Relaxed structures: P4/mmm MnAl(001) on Fm-3m CaS(100)

2 cells of MnAl(001) on 1 of CaS(100), with [1-10] along [011]; the film is strained by +1.8% and +1.8% in the plane and −2.0% along its normal. The learned potential PET-MAD placed the film on the substrate, for up to three pairs of terminations. DFT then relaxed up to 6 Å on each side of the interface, with the rest of the substrate held and the rest of the film rigid, and the same atoms of each slab alone.

The interface (8 Al, 7 Ca, 8 Mn and 7 S atoms), relaxed in r2SCAN+rVV10:
30
Lattice="4.0193 0 0 0 4.0193 0 0 0 44.8" pbc="T T F"
S 2.013 2.008 6.801
Ca 0.003 4.017 6.883
Ca 2.012 2.009 9.641
S 0.001 4.019 9.676
Ca 0 0 12.499
S 2.01 2.01 12.499
S 0 0 15.341
Ca 2.01 2.01 15.341
Ca 0 0 18.183
S 2.01 2.01 18.183
S 4.017 0.002 21.009
Ca 2.007 2.012 21.03
Ca 0.007 4.012 23.809
S 2.002 2.016 23.925
Mn 0.136 1.879 26.561
Mn 2.139 3.881 26.561
Al 2.145 1.872 28.305
Al 0.131 3.886 28.298
Mn 0.133 1.873 30.087
Mn 2.144 3.884 30.087
Al 2.143 1.874 31.846
Al 0.133 3.884 31.846
Mn 0.133 1.874 33.571
Mn 2.143 3.884 33.571
Al 2.143 1.874 35.295
Al 0.133 3.884 35.295
Mn 0.133 1.874 37.019
Mn 2.143 3.884 37.019
Al 2.143 1.874 38.743
Al 0.133 3.884 38.743

The strained slab of P4/mmm MnAl(001) alone (8 Al and 8 Mn atoms), relaxed in r2SCAN+rVV10:
16
Lattice="4.0193 0 0 0 4.0193 0 0 0 25.6" pbc="T T F"
Mn 0.023 1.99 6.755
Mn 2.033 4 6.755
Al 2.033 1.99 8.495
Al 0.023 4 8.495
Mn 0.023 1.99 10.218
Mn 2.033 4 10.218
Al 2.033 1.99 11.938
Al 0.023 4 11.938
Mn 0.023 1.99 13.662
Mn 2.033 4 13.662
Al 2.033 1.99 15.386
Al 0.023 4 15.386
Mn 0.023 1.99 17.111
Mn 2.033 4 17.111
Al 2.033 1.99 18.835
Al 0.023 4 18.835

The interface (8 Al, 7 Ca, 8 Mn and 7 S atoms), relaxed in r2SCAN+rVV10:
30
Lattice="4.0193 0 0 0 4.0193 0 0 0 46.08" pbc="T T F"
S 2.013 2.008 7.042
Ca 0.003 4.017 7.124
Ca 2.012 2.009 9.882
S 0.001 4.019 9.917
Ca 0 0 12.74
S 2.01 2.01 12.74
S 0 0 15.582
Ca 2.01 2.01 15.582
Ca 0 0 18.424
S 2.01 2.01 18.424
S 4.015 0.005 21.253
Ca 2.006 2.014 21.279
Ca 4.015 0.004 24.055
S 2.002 2.018 24.176
Al 1.981 2.042 26.829
Al 3.993 0.03 27.069
Mn 1.985 0.035 28.547
Mn 3.988 2.038 28.547
Al 3.991 0.031 30.254
Al 1.98 2.042 30.265
Mn 1.981 0.033 32.005
Mn 3.99 2.042 32.005
Al 3.99 0.033 33.73
Al 1.981 2.042 33.73
Mn 1.981 0.033 35.454
Mn 3.99 2.042 35.454
Al 3.99 0.033 37.178
Al 1.981 2.042 37.178
Mn 1.981 0.033 38.902
Mn 3.99 2.042 38.902

The strained slab of P4/mmm MnAl(001) alone (8 Al and 8 Mn atoms), relaxed in r2SCAN+rVV10:
16
Lattice="4.0193 0 0 0 4.0193 0 0 0 25.6" pbc="T T F"
Al 3.981 0.044 6.853
Al 1.971 2.054 6.853
Mn 1.971 0.044 8.469
Mn 3.981 2.054 8.469
Al 3.981 0.044 10.184
Al 1.971 2.054 10.184
Mn 1.971 0.044 11.938
Mn 3.981 2.053 11.938
Al 3.981 0.044 13.662
Al 1.971 2.053 13.662
Mn 1.971 0.044 15.386
Mn 3.981 2.053 15.386
Al 3.981 0.044 17.111
Al 1.971 2.053 17.111
Mn 1.971 0.044 18.835
Mn 3.981 2.053 18.835
